Relaxed surfaces of IrCu9Ga2Pt2Ni2 (P2/m)

Miller indices refer to the conventional cell with roughly a = 7.3 Å, b = 3.6 Å, c = 7.3 Å, beta = 90.6°. A slab's termination, or an adsorbate's site, needn't be the most stable one. Unless it was free, the lattice is the bulk crystal's, which may come from another functional.

A (21-2) slab (36 Cu, 8 Ga, 4 Ir, 8 Ni and 8 Pt atoms), relaxed in RPBE:
64
Lattice="10.5333 0 0 -5.2447 9.2122 0 0 0 20.9294" pbc="T T F"
Ga 2.612 0.013 7.057
Cu -1.242 2.287 7.148
Ga 2.691 9.195 7.129
Cu 5.339 0.006 7.237
Cu 1.354 2.272 7.2
Cu -2.566 4.638 7.194
Cu 0.048 4.691 7.222
Cu 6.558 6.88 7.228
Pt -1.282 6.986 7.225
Pt 6.642 2.308 7.255
Ni 3.95 2.368 7.284
Cu 5.235 4.578 7.262
Cu 2.64 4.651 7.262
Cu 3.953 6.878 7.286
Ni 1.37 6.971 7.343
Ir 5.289 9.154 7.317
Pt 3.905 0.789 9.327
Ir -0.011 3.089 9.299
Ni 3.919 5.389 9.35
Cu 1.251 0.741 9.436
Cu 9.202 0.718 9.437
Ni 6.638 0.758 9.395
Ga 7.907 3.041 9.411
Ga 2.625 3.105 9.35
Cu 5.275 3.066 9.396
Pt 6.609 5.343 9.406
Cu -1.247 5.42 9.381
Cu 1.321 5.422 9.37
Cu -2.632 7.693 9.382
Cu 0.054 7.69 9.406
Cu 2.641 7.699 9.406
Cu 5.235 7.651 9.427
Cu -0.054 1.531 11.523
Cu 2.632 1.528 11.548
Cu 7.892 1.521 11.524
Cu 5.298 1.569 11.502
Cu 1.247 3.8 11.548
Pt 3.925 3.878 11.523
Ga 2.626 6.179 11.519
Cu 5.259 6.154 11.534
Cu -1.251 8.48 11.494
Cu 1.332 8.502 11.492
Ni 3.895 8.463 11.534
Cu -1.321 3.798 11.559
Ni 6.614 3.831 11.58
Ga -2.625 6.116 11.579
Ir 0.011 6.131 11.631
Pt -3.905 8.431 11.602
Ir 5.244 0.067 13.613
Ni 9.163 2.249 13.586
Cu 6.58 2.343 13.643
Ni 6.583 6.853 13.645
Cu 10.439 0.002 13.692
Pt 1.282 2.235 13.704
Cu 3.975 2.341 13.702
Cu -0.048 4.53 13.707
Cu 2.566 4.583 13.735
Cu 5.298 4.643 13.667
Cu 7.894 4.57 13.668
Cu -1.354 6.948 13.729
Pt 3.891 6.913 13.675
Ga 7.842 0.025 13.8
Cu 1.242 6.933 13.781
Ga -2.612 9.207 13.873

A (21-2) slab with C added as an adsorbate (1 C, 36 Cu, 8 Ga, 4 Ir, 8 Ni and 8 Pt atoms), relaxed in RPBE with the first 32 atoms held:
65
Lattice="10.5333 0 0 -5.2447 9.2122 0 0 0 20.9294" pbc="T T F"
Ga 2.612 0.013 5.807
Cu -1.242 2.287 5.898
Cu 1.354 2.272 5.95
Cu -2.566 4.638 5.944
Ga 2.691 9.195 5.879
Cu 5.339 0.006 5.987
Pt 6.642 2.308 6.005
Ni 3.95 2.368 6.034
Cu 5.235 4.578 6.012
Cu 0.048 4.691 5.972
Cu 2.64 4.651 6.012
Cu 3.953 6.878 6.036
Cu 6.558 6.88 5.978
Pt -1.282 6.986 5.975
Ni 1.37 6.971 6.093
Ir 5.289 9.154 6.067
Ir -0.011 3.089 8.049
Pt 3.905 0.789 8.077
Ni 6.638 0.758 8.145
Ga 2.625 3.105 8.1
Cu 5.275 3.066 8.146
Cu -1.247 5.42 8.131
Cu 1.321 5.422 8.12
Ni 3.919 5.389 8.1
Cu -2.632 7.693 8.132
Cu 1.251 0.741 8.186
Cu 9.202 0.718 8.187
Ga 7.907 3.041 8.161
Pt 6.609 5.343 8.156
Cu 0.054 7.69 8.156
Cu 2.641 7.699 8.156
Cu 5.235 7.651 8.177
Cu 5.301 1.569 10.241
Ga 2.626 6.173 10.242
Cu -1.253 8.484 10.244
Cu -0.054 1.536 10.267
Cu 2.628 1.522 10.298
Cu 7.897 1.519 10.272
Cu -1.318 3.804 10.297
Cu 1.248 3.809 10.28
Ni 6.61 3.838 10.335
Pt 3.935 3.879 10.293
Ga -2.623 6.116 10.302
Cu 5.25 6.15 10.277
Ni 3.916 8.433 10.332
Cu 1.338 8.501 10.253
Ir 0.007 6.137 10.382
Pt -3.923 8.411 10.387
Ni 9.159 2.287 12.327
Ir 5.234 0.095 12.363
Pt 1.276 2.273 12.436
Cu 6.577 2.363 12.382
Cu 7.92 4.582 12.392
Cu 10.428 0.08 12.456
Cu 3.966 2.361 12.452
Cu -0.056 4.556 12.455
Cu 2.521 4.613 12.45
Cu 5.305 4.603 12.502
Ni -3.874 6.946 12.52
Cu -1.33 6.988 12.472
Cu 1.226 6.97 12.528
Pt 3.836 6.987 12.532
Ga 7.813 0.12 12.591
Ga 2.644 0.069 12.661
C 5.329 6.292 13.462

A (21-2) slab with C added as an adsorbate (1 C, 36 Cu, 8 Ga, 4 Ir, 8 Ni and 8 Pt atoms), relaxed in RPBE with the first 32 atoms held:
65
Lattice="10.5333 0 0 -5.2447 9.2122 0 0 0 20.9294" pbc="T T F"
Ga 2.612 0.013 5.807
Cu -1.242 2.287 5.898
Cu 1.354 2.272 5.95
Cu -2.566 4.638 5.944
Ga 2.691 9.195 5.879
Cu 5.339 0.006 5.987
Pt 6.642 2.308 6.005
Ni 3.95 2.368 6.034
Cu 5.235 4.578 6.012
Cu 0.048 4.691 5.972
Cu 2.64 4.651 6.012
Cu 3.953 6.878 6.036
Cu 6.558 6.88 5.978
Pt -1.282 6.986 5.975
Ni 1.37 6.971 6.093
Ir 5.289 9.154 6.067
Ir -0.011 3.089 8.049
Pt 3.905 0.789 8.077
Ni 6.638 0.758 8.145
Ga 2.625 3.105 8.1
Cu 5.275 3.066 8.146
Cu -1.247 5.42 8.131
Cu 1.321 5.422 8.12
Ni 3.919 5.389 8.1
Cu -2.632 7.693 8.132
Cu 1.251 0.741 8.186
Cu 9.202 0.718 8.187
Ga 7.907 3.041 8.161
Pt 6.609 5.343 8.156
Cu 0.054 7.69 8.156
Cu 2.641 7.699 8.156
Cu 5.235 7.651 8.177
Cu 5.298 1.551 10.248
Cu 1.324 8.503 10.24
Cu -0.054 1.534 10.262
Cu 2.651 1.521 10.318
Cu 7.873 1.531 10.284
Cu -1.316 3.806 10.306
Cu 1.244 3.806 10.296
Ni 6.608 3.818 10.34
Pt 3.93 3.859 10.289
Ga -2.626 6.121 10.325
Cu 5.256 6.145 10.273
Ga 2.63 6.18 10.259
Pt -3.916 8.427 10.319
Cu -1.256 8.48 10.251
Ni 3.896 8.464 10.268
Ir 0.015 6.155 10.405
Ni 9.178 2.25 12.327
Pt 1.274 2.234 12.447
Cu 7.909 4.59 12.416
Cu 5.308 4.667 12.423
Pt 3.894 6.893 12.417
Ni 6.581 6.85 12.388
Cu 5.209 9.199 12.436
Cu 6.632 2.408 12.484
Cu -0.051 4.529 12.47
Cu 2.539 4.598 12.48
Cu -1.369 6.902 12.53
Ir -0.007 9.205 12.489
Ga 2.689 9.203 12.45
Cu 3.916 2.439 12.555
Cu 1.255 6.885 12.591
Ga -2.724 9.136 12.58
C 5.271 1.447 13.528

A (21-2) slab with C added as an adsorbate (1 C, 36 Cu, 8 Ga, 4 Ir, 8 Ni and 8 Pt atoms), relaxed in RPBE with the first 32 atoms held:
65
Lattice="10.5333 0 0 -5.2447 9.2122 0 0 0 20.9294" pbc="T T F"
Ga 2.612 0.013 5.807
Cu -1.242 2.287 5.898
Cu 1.354 2.272 5.95
Cu -2.566 4.638 5.944
Ga 2.691 9.195 5.879
Cu 5.339 0.006 5.987
Pt 6.642 2.308 6.005
Ni 3.95 2.368 6.034
Cu 5.235 4.578 6.012
Cu 0.048 4.691 5.972
Cu 2.64 4.651 6.012
Cu 3.953 6.878 6.036
Cu 6.558 6.88 5.978
Pt -1.282 6.986 5.975
Ni 1.37 6.971 6.093
Ir 5.289 9.154 6.067
Ir -0.011 3.089 8.049
Pt 3.905 0.789 8.077
Ni 6.638 0.758 8.145
Ga 2.625 3.105 8.1
Cu 5.275 3.066 8.146
Cu -1.247 5.42 8.131
Cu 1.321 5.422 8.12
Ni 3.919 5.389 8.1
Cu -2.632 7.693 8.132
Cu 1.251 0.741 8.186
Cu 9.202 0.718 8.187
Ga 7.907 3.041 8.161
Pt 6.609 5.343 8.156
Cu 0.054 7.69 8.156
Cu 2.641 7.699 8.156
Cu 5.235 7.651 8.177
Cu -1.274 8.488 10.242
Cu 1.319 8.499 10.249
Cu -0.045 1.53 10.272
Cu 2.618 1.53 10.296
Cu 5.263 1.546 10.265
Cu 7.878 1.474 10.274
Cu -1.292 3.839 10.283
Cu 1.242 3.816 10.308
Pt 3.922 3.869 10.29
Cu 5.259 6.146 10.296
Ga -2.63 6.176 10.325
Ga 2.622 6.177 10.269
Pt -3.928 8.445 10.342
Ni 3.888 8.465 10.293
Ni 6.626 3.801 10.38
Ir -0.002 6.159 10.395
C 7.856 3.093 11.57
Ir 5.206 0.013 12.38
Ni 9.192 2.231 12.421
Pt 3.856 6.909 12.438
Ni 6.539 6.901 12.423
Cu 5.173 9.202 12.444
Pt 1.273 2.236 12.458
Cu 3.94 2.307 12.47
Cu -0.041 4.559 12.498
Cu 2.552 4.572 12.504
Cu 5.218 4.663 12.469
Cu -1.39 6.945 12.52
Cu 6.45 2.251 12.597
Cu -2.694 4.762 12.584
Cu 1.212 6.883 12.578
Ga -2.652 9.194 12.647
Ga 2.544 9.155 12.616
